Relaxed point defects in Sr3Se2Sb2AlLi (P2/m)

Each is one defect in a periodic cell, named by the atoms that it adds and removes. Nearby atoms may have rearranged, and its site needn't be the most stable one. Unless it was free, the lattice is the bulk crystal's, which may come from another functional.

One Se vacancy (Al8Li8Sb16Se15Sr24), relaxed in r2SCANh:
71
Lattice="7.8512 -8.9584 -0.0013 15.7023 0 -0.0025 -2.547 0 14.9328" pbc="T T T"
Sr 11.788 -6.719 -0.002
Sr 19.627 -6.719 -0.002
Sr 7.852 -4.478 0.006
Sr 15.705 -4.48 -0.001
Sr 3.925 -2.238 0.002
Sr 11.776 -2.241 0.001
Sr 0.001 -0.001 0.007
Sr 7.854 0 0
Se 20.944 -8.957 1.783
Se 17.011 -6.719 1.786
Se 5.241 -4.481 1.785
Se 13.097 -4.48 1.786
Se 9.162 -2.235 1.788
Se 17.013 -2.244 1.786
Se 5.246 0 1.787
Sr 10.46 -8.956 3.553
Sr 6.559 -6.719 3.58
Sr 14.412 -6.719 3.58
Sr 10.46 -4.481 3.553
Sr 18.312 -4.48 3.555
Sr 6.564 -2.244 3.58
Sr 14.415 -2.235 3.579
Sr 10.461 0.001 3.557
Sb 11.796 -6.719 5.61
Sb 19.656 -6.719 5.612
Sb 3.946 -2.234 5.612
Sb 11.797 -2.245 5.61
Sb 7.807 -8.956 5.721
Sb 7.807 -4.482 5.721
Sb 15.657 -4.48 5.722
Sb 7.806 0 5.723
Li 9.171 -6.719 6.537
Li 17.026 -6.719 6.536
Al 5.245 -4.477 6.505
Al 13.097 -4.48 6.506
Li 1.319 -2.237 6.538
Li 9.17 -2.242 6.537
Al 5.246 0 6.507
Al 13.097 -0.002 6.504
Li 11.834 -6.719 8.39
Li 19.688 -6.719 8.388
Al 7.908 -4.48 8.423
Al 15.761 -4.479 8.424
Li 3.983 -2.237 8.39
Li 11.834 -2.242 8.389
Al 0.057 0 8.424
Al 7.91 0 8.425
Sb 13.2 -8.957 9.209
Sb 5.349 -4.478 9.208
Sb 13.2 -4.481 9.209
Sb 13.2 -0.002 9.207
Sb 9.207 -6.719 9.314
Sb 17.061 -6.719 9.311
Sb 1.355 -2.239 9.316
Sb 9.206 -2.24 9.315
Sr 6.595 -6.719 11.348
Sr 14.448 -6.719 11.347
Sr 6.596 -2.241 11.349
Sr 14.447 -2.239 11.348
Sr 2.695 -4.48 11.376
Sr 10.546 -4.478 11.374
Sr 2.695 -0.001 11.375
Sr 10.546 0.001 11.375
Se 11.843 -6.719 13.147
Se 15.763 -4.479 13.142
Se 7.912 0 13.144
Se 7.91 -8.953 13.154
Se 4.006 -6.719 13.154
Se 7.91 -4.485 13.154
Se 4 -2.245 13.152
Se 11.851 -2.234 13.151
